Relaxed crystal structures

Cu2RuO3 (R-3m), relaxed in r2SCAN:
{"group": "R-3m", "cell": {"a": 2.963, "c": 25.48}, "sites": [["Cu", "6c", 0, 0, 0.2134], ["Ru", "3a", 0, 0, 0], ["O", "3b", 0, 0, 0.5], ["O", "6c", 0, 0, 0.2887]]}

Cu2RuO3 (C2/m), relaxed in r2SCAN:
{"group": "C2/m", "cell": {"a": 5.251, "b": 8.946, "c": 6.075, "beta": 106.92}, "sites": [["Cu", "2a", 0, 0, 0], ["Cu", "2d", 0, 0.5, 0.5], ["Cu", "4h", 0, 0.1693, 0.5], ["Ru", "4g", 0, 0.3345, 0], ["O", "4i", 0.4043, 0, 0.1875], ["O", "8j", 0.392, 0.3309, 0.1848]]}

Cu2RuO3 (C2/m), relaxed in r2SCAN:
{"group": "C2/m", "cell": {"a": 15.687, "b": 2.926, "c": 6.161, "beta": 107.02}, "sites": [["Cu", "2a", 0, 0, 0], ["Cu", "2d", 0, 0.5, 0.5], ["Cu", "4i", 0.1721, 0, 0.487], ["Ru", "4i", 0.1713, 0.5, -0.0062], ["O", "4i", 0.9594, 0.5, 0.1794], ["O", "4i", 0.8011, 0, 0.2066], ["O", "4i", 0.142, 0, 0.1822]]}

Cu2RuO3 (C2/m), relaxed in r2SCAN:
{"group": "C2/m", "cell": {"a": 5.464, "b": 8.447, "c": 6.096, "beta": 108.28}, "sites": [["Cu", "2a", 0, 0, 0], ["Cu", "2d", 0, 0.5, 0.5], ["Cu", "4g", 0, 0.3267, 0], ["Ru", "4h", 0, 0.1509, 0.5], ["O", "4i", 0.1319, 0, 0.3097], ["O", "8j", 0.1121, 0.3262, 0.3186]]}

Cu2RuO3 (P1), relaxed in r2SCAN:
{"group": "P1", "cell": {"a": 4.491, "b": 4.466, "c": 45.173, "alpha": 90.22, "beta": 90.17, "gamma": 89.94}, "sites": [["Ru", "1a", 0, 0, 0], ["Ru", "1a", 0.4993, 0.5014, 0.0326], ["Ru", "1a", -0.0016, 0.0023, 0.0686], ["Ru", "1a", 0.4994, 0.5025, 0.1025], ["Ru", "1a", 0.0008, 0.0035, 0.1373], ["Ru", "1a", 0.5018, 0.505, 0.1716], ["Ru", "1a", 0.003, 0.0063, 0.2062], ["Ru", "1a", 0.504, 0.5077, 0.2409], ["Ru", "1a", 0.0049, 0.009, 0.2752], ["Ru", "1a", 0.5054, 0.5108, 0.31], ["Ru", "1a", 0.0054, 0.0131, 0.3438], ["Ru", "1a", 0.5082, 0.513, 0.38], ["Ru", "1a", 0.004, 0.0204, 0.4122], ["O", "1a", 0.2949, 0.3149, -0.0027], ["O", "1a", 0.7078, 0.6919, -0.0001], ["O", "1a", 0.1991, 0.8117, 0.034], ["O", "1a", 0.8042, 0.195, 0.0338], ["O", "1a", 0.3035, 0.3078, 0.0677], ["O", "1a", 0.6944, 0.6941, 0.0678], ["O", "1a", 0.1952, 0.8074, 0.1028], ["O", "1a", 0.8045, 0.1978, 0.1027], ["O", "1a", 0.3054, 0.3073, 0.1371], ["O", "1a", 0.6963, 0.6998, 0.1371], ["O", "1a", 0.1969, 0.8087, 0.1717], ["O", "1a", 0.8068, 0.2011, 0.1717], ["O", "1a", 0.3088, 0.311, 0.2063], ["O", "1a", 0.697, 0.7017, 0.2063], ["O", "1a", 0.1984, 0.8116, 0.2408], ["O", "1a", 0.8093, 0.2036, 0.2408], ["O", "1a", 0.3094, 0.3125, 0.2754], ["O", "1a", 0.7, 0.706, 0.2754], ["O", "1a", 0.2003, 0.8147, 0.3097], ["O", "1a", 0.8109, 0.2068, 0.3097], ["O", "1a", 0.3112, 0.3186, 0.3448], ["O", "1a", 0.699, 0.7085, 0.3448], ["O", "1a", 0.1977, 0.8226, 0.3791], ["O", "1a", 0.8131, 0.209, 0.3784], ["O", "1a", 0.3107, 0.313, 0.414], ["O", "1a", 0.7115, 0.7126, 0.4139], ["O", "1a", 0.106, 0.9177, 0.4564], ["O", "1a", 0.6585, 0.3678, 0.4985], ["O", "1a", 0.16, 0.87, 0.5409], ["O", "1a", 0.6609, 0.372, 0.5833], ["O", "1a", 0.162, 0.8736, 0.6259], ["O", "1a", 0.663, 0.3756, 0.6683], ["O", "1a", 0.1642, 0.8772, 0.7108], ["O", "1a", 0.6659, 0.3785, 0.7532], ["O", "1a", 0.1673, 0.8803, 0.7957], ["O", "1a", 0.6684, 0.382, 0.8381], ["O", "1a", 0.1674, 0.8817, 0.8808], ["O", "1a", 0.6606, 0.3917, 0.9228], ["O", "1a", 0.1479, 0.8336, 0.9598], ["Cu", "1a", 0.402, 0.6308, 0.4434], ["Cu", "1a", 0.3795, 0.1426, 0.4777], ["Cu", "1a", 0.8826, 0.6457, 0.4777], ["Cu", "1a", 0.9098, 0.1189, 0.5196], ["Cu", "1a", 0.4079, 0.6199, 0.5195], ["Cu", "1a", 0.4108, 0.1206, 0.5621], ["Cu", "1a", 0.9107, 0.6207, 0.5621], ["Cu", "1a", 0.9115, 0.1227, 0.6046], ["Cu", "1a", 0.4114, 0.6229, 0.6046], ["Cu", "1a", 0.4125, 0.1247, 0.6471], ["Cu", "1a", 0.9125, 0.6246, 0.6471], ["Cu", "1a", 0.9137, 0.1264, 0.6895], ["Cu", "1a", 0.4136, 0.6264, 0.6895], ["Cu", "1a", 0.4151, 0.1279, 0.732], ["Cu", "1a", 0.915, 0.6278, 0.732], ["Cu", "1a", 0.9167, 0.1293, 0.7745], ["Cu", "1a", 0.4166, 0.6294, 0.7745], ["Cu", "1a", 0.4177, 0.1314, 0.8169], ["Cu", "1a", 0.918, 0.631, 0.8169], ["Cu", "1a", 0.918, 0.1304, 0.8592], ["Cu", "1a", 0.4197, 0.6317, 0.8597], ["Cu", "1a", 0.4138, 0.1426, 0.9012], ["Cu", "1a", 0.9057, 0.6417, 0.9017], ["Cu", "1a", 0.9253, 0.1152, 0.9394], ["Cu", "1a", 0.404, 0.4507, 0.9568], ["Cu", "1a", 0.5315, 0.9732, 0.9734]]}

Cu2RuO3 (Pnna), relaxed in r2SCAN:
{"group": "Pnna", "cell": {"a": 5.442, "b": 5.499, "c": 8.636}, "sites": [["Ru", "4c", 0.25, 0, 0.101], ["Cu", "4b", 0, 0, 0.5], ["Cu", "4d", 0.7205, 0.25, 0.25], ["O", "4d", 0.375, 0.25, 0.25], ["O", "8e", 0.9326, 0.1892, 0.0719]]}

Cu2RuO3 (P-1), relaxed in r2SCAN:
{"group": "P-1", "cell": {"a": 8.438, "b": 5.609, "c": 6.704, "alpha": 105.68, "beta": 64.17, "gamma": 90.75}, "sites": [["Cu", "2i", 0.0808, 0.2528, 0.001], ["Cu", "2i", 0.9147, 0.7789, 0.5049], ["Cu", "2i", 0.7483, 0.2921, 0.4822], ["Cu", "2i", 0.5911, 0.7515, 0.4817], ["Ru", "2i", 0.2665, 0.749, 0.0076], ["Ru", "2i", 0.4337, 0.2482, 0.0008], ["O", "2i", 0.029, 0.67, 0.1912], ["O", "2i", 0.848, 0.1712, 0.1716], ["O", "2i", 0.201, 0.125, 0.1756], ["O", "2i", 0.6879, 0.6335, 0.164], ["O", "2i", 0.354, 0.6125, 0.2016], ["O", "2i", 0.5125, 0.12, 0.2004]]}

Cu2RuO3 (P-1), relaxed in r2SCAN:
{"group": "P-1", "cell": {"a": 3.14, "b": 6.018, "c": 7.665, "alpha": 73.21, "beta": 79.53, "gamma": 89.09}, "sites": [["Cu", "1c", 0, 0.5, 0], ["Cu", "1d", 0.5, 0, 0], ["Cu", "2i", 0.4017, 0.5193, 0.333], ["Ru", "2i", 0.0978, 0.9884, 0.6535], ["O", "2i", 0.0399, 0.1872, 0.0848], ["O", "2i", 0.3646, 0.2012, 0.3963], ["O", "2i", 0.4399, 0.8354, 0.271]]}

Cu2RuO3 (P21/m), relaxed in r2SCAN:
{"group": "P2_1/m", "cell": {"a": 5.016, "b": 9.225, "c": 6.027, "beta": 106.23}, "sites": [["Cu", "2e", 0.2081, 0.25, -0.0085], ["Cu", "2e", 0.7026, 0.25, 0.4972], ["Cu", "4f", 0.7695, 0.5845, 0.5156], ["Ru", "4f", 0.289, 0.5756, 0.0007], ["O", "2e", 0.6068, 0.25, 0.1784], ["O", "2e", 0.8026, 0.25, 0.8184], ["O", "4f", 0.678, 0.5916, 0.2025], ["O", "4f", 0.1233, 0.421, 0.1707]]}

Cu2RuO3 (P-1), relaxed in r2SCAN:
{"group": "P-1", "cell": {"a": 5.582, "b": 6.139, "c": 8.659, "alpha": 72.43, "beta": 80.83, "gamma": 76.56}, "sites": [["Cu", "2i", 0.0534, 0.0469, 0.216], ["Cu", "2i", 0.2454, 0.5049, 0.0046], ["Cu", "2i", 0.2549, 0.0155, 0.4927], ["Cu", "2i", 0.4331, 0.9394, 0.8001], ["Ru", "2i", 0.1193, 0.4695, 0.665], ["Ru", "2i", 0.4368, 0.5395, 0.3285], ["O", "2i", 0.0108, 0.6304, 0.8427], ["O", "2i", 0.1315, 0.7351, 0.2294], ["O", "2i", 0.1809, 0.3376, 0.4617], ["O", "2i", 0.3284, 0.6947, 0.5198], ["O", "2i", 0.3591, 0.2367, 0.812], ["O", "2i", 0.4986, 0.3773, 0.1549]]}
